Relaxed crystal structures

FeHgSn2 (P-3m1), relaxed in r2SCAN:
{"group": "P-3m1", "cell": {"a": 4.382, "c": 5.491}, "sites": [["Fe", "1a", 0, 0, 0], ["Hg", "1b", 0, 0, 0.5], ["Sn", "2d", "1/3", "2/3", 0.1825]]}

FeHgSn2 (Aea2), relaxed in r2SCAN:
{"group": "Aea2", "cell": {"a": 6.536, "b": 6.501, "c": 17.584}, "sites": [["Fe", "4a", 0, 0, 0.079], ["Fe", "4a", 0, 0, 0.9423], ["Sn", "8b", 0.156, 0.6551, -0.0026], ["Sn", "8b", 0.2468, 0.2536, 0.166], ["Hg", "8b", 0.1843, 0.1849, 0.825]]}

FeHgSn2 (P1), relaxed in r2SCAN:
{"group": "P1", "cell": {"a": 4.787, "b": 4.668, "c": 114.541, "alpha": 89.72, "beta": 90.08, "gamma": 120.81}, "sites": [["Fe", "1a", 0, 0, 0], ["Fe", "1a", 0.519, 0.0428, -0.0001], ["Fe", "1a", 0.0611, 0.5199, 0.0095], ["Fe", "1a", 0.5607, 0.5212, 0.0103], ["Fe", "1a", 0.1486, 0.0187, 0.0205], ["Fe", "1a", 0.65, 0.0214, 0.0204], ["Fe", "1a", 0.2293, 0.5191, 0.0309], ["Fe", "1a", 0.73, 0.5187, 0.031], ["Fe", "1a", 0.3082, 0.0179, 0.0412], ["Fe", "1a", 0.8082, 0.0177, 0.0412], ["Fe", "1a", 0.3893, 0.516, 0.0517], ["Fe", "1a", 0.8896, 0.5167, 0.0517], ["Fe", "1a", -0.0333, 0.0147, 0.062], ["Fe", "1a", 0.4681, 0.0155, 0.062], ["Fe", "1a", 0.0459, 0.5125, 0.0724], ["Fe", "1a", 0.5469, 0.5145, 0.0725], ["Fe", "1a", 0.1334, 0.0118, 0.0828], ["Fe", "1a", 0.6324, 0.0115, 0.0834], ["Fe", "1a", 0.1727, 0.4967, 0.0928], ["Fe", "1a", 0.689, 0.5225, 0.0929], ["Sn", "1a", 0.2122, 0.0205, 0.1059], ["Sn", "1a", 0.859, 0.3223, 0.1149], ["Sn", "1a", 0.8979, 0.4145, 0.1397], ["Sn", "1a", 0.56, 0.7386, 0.1476], ["Sn", "1a", 0.5531, 0.722, 0.1725], ["Sn", "1a", 0.2155, 0.0465, 0.1805], ["Sn", "1a", 0.2142, 0.0426, 0.2053], ["Sn", "1a", 0.8765, 0.3671, 0.2133], ["Sn", "1a", 0.8745, 0.3616, 0.2382], ["Sn", "1a", 0.5369, 0.686, 0.2461], ["Sn", "1a", 0.535, 0.6807, 0.271], ["Sn", "1a", 0.1973, 0.0051, 0.279], ["Sn", "1a", 0.1954, -0.0003, 0.3038], ["Sn", "1a", 0.8577, 0.324, 0.3118], ["Sn", "1a", 0.8557, 0.3187, 0.3367], ["Sn", "1a", 0.518, 0.643, 0.3447], ["Sn", "1a", 0.5161, 0.6377, 0.3695], ["Sn", "1a", 0.1784, -0.038, 0.3775], ["Sn", "1a", 0.1764, -0.0434, 0.4024], ["Sn", "1a", 0.8387, 0.2809, 0.4104], ["Sn", "1a", 0.8367, 0.2755, 0.4352], ["Sn", "1a", 0.499, 0.5998, 0.4432], ["Sn", "1a", 0.497, 0.5944, 0.4681], ["Sn", "1a", 0.1593, -0.0813, 0.4761], ["Sn", "1a", 0.1573, -0.0868, 0.5009], ["Sn", "1a", 0.8196, 0.2375, 0.5089], ["Sn", "1a", 0.8176, 0.2321, 0.5338], ["Sn", "1a", 0.4798, 0.5564, 0.5418], ["Sn", "1a", 0.4778, 0.5509, 0.5666], ["Sn", "1a", 0.1401, -0.1248, 0.5746], ["Sn", "1a", 0.1381, -0.1303, 0.5995], ["Sn", "1a", 0.8004, 0.194, 0.6075], ["Sn", "1a", 0.7984, 0.1886, 0.6323], ["Sn", "1a", 0.4607, 0.5129, 0.6403], ["Sn", "1a", 0.4588, 0.5075, 0.6652], ["Sn", "1a", 0.121, -0.1682, 0.6732], ["Sn", "1a", 0.1189, -0.1739, 0.6981], ["Sn", "1a", 0.7811, 0.1502, 0.7061], ["Sn", "1a", 0.7822, 0.1504, 0.7311], ["Sn", "1a", 0.4439, 0.4736, 0.7402], ["Hg", "1a", 0.1138, -0.1884, 0.7561], ["Hg", "1a", 0.4566, 0.4956, 0.7686], ["Hg", "1a", 0.795, 0.1713, 0.7798], ["Hg", "1a", 0.1319, 0.8438, 0.7925], ["Hg", "1a", 0.469, 0.5168, 0.8047], ["Hg", "1a", 0.8056, 0.1891, 0.8172], ["Hg", "1a", 0.1426, 0.8619, 0.8297], ["Hg", "1a", 0.4794, 0.5341, 0.8418], ["Hg", "1a", 0.8163, 0.2064, 0.8542], ["Hg", "1a", 0.1534, 0.8792, 0.8663], ["Hg", "1a", 0.4905, 0.5519, 0.8785], ["Hg", "1a", 0.8282, 0.2261, 0.8907], ["Hg", "1a", 0.1659, 0.9002, 0.9029], ["Hg", "1a", 0.5032, 0.5733, 0.9153], ["Hg", "1a", 0.8398, 0.2456, 0.9276], ["Hg", "1a", 0.1747, 0.9148, 0.94], ["Hg", "1a", 0.5061, 0.5777, 0.9522], ["Hg", "1a", 0.8313, 0.2303, 0.9645], ["Hg", "1a", 0.145, 0.8682, 0.977], ["Hg", "1a", 0.4696, 0.5331, 0.9868]]}

FeHgSn2 (P-6m2), relaxed in r2SCAN:
{"group": "P-6m2", "cell": {"a": 5.312, "c": 10.996}, "sites": [["Fe", "3j", 0.5009, 0.4991, 0], ["Sn", "1a", 0, 0, 0], ["Sn", "2h", "1/3", "2/3", 0.2079], ["Sn", "2i", "2/3", "1/3", 0.2103], ["Hg", "2g", 0, 0, 0.3548], ["Hg", "1d", "1/3", "2/3", 0.5], ["Sn", "1f", "2/3", "1/3", 0.5]]}

HgSn2 (P6/mmm), no spin, relaxed in r2SCAN:
{"group": "P6/mmm", "cell": {"a": 5.528, "c": 3.052}, "sites": [["Hg", "1a", 0, 0, 0], ["Sn", "2c", "1/3", "2/3", 0]]}

FeHgSn2 (P-3m1), relaxed in r2SCAN:
{"group": "P-3m1", "cell": {"a": 5.341, "c": 44.277}, "sites": [["Fe", "6i", 0.5001, 0.4999, 0.051], ["Fe", "6i", 0.5002, 0.4998, 0.1518], ["Hg", "2c", 0, 0, 0.32], ["Hg", "2c", 0, 0, 0.3938], ["Hg", "2c", 0, 0, 0.4647], ["Hg", "2d", "1/3", "2/3", 0.4147], ["Hg", "2d", "1/3", "2/3", 0.4874], ["Hg", "2d", "1/3", "2/3", 0.5646], ["Sn", "2c", 0, 0, 0.0471], ["Sn", "2c", 0, 0, 0.1541], ["Sn", "2c", 0, 0, 0.2495], ["Sn", "2d", "1/3", "2/3", 0], ["Sn", "2d", "1/3", "2/3", 0.1014], ["Sn", "2d", "1/3", "2/3", 0.2034], ["Sn", "2d", "1/3", "2/3", 0.2735], ["Sn", "2d", "1/3", "2/3", 0.3443], ["Sn", "2d", "1/3", "2/3", 0.6549], ["Sn", "2d", "1/3", "2/3", 0.7247], ["Sn", "2d", "1/3", "2/3", 0.7965], ["Sn", "2d", "1/3", "2/3", 0.8987]]}
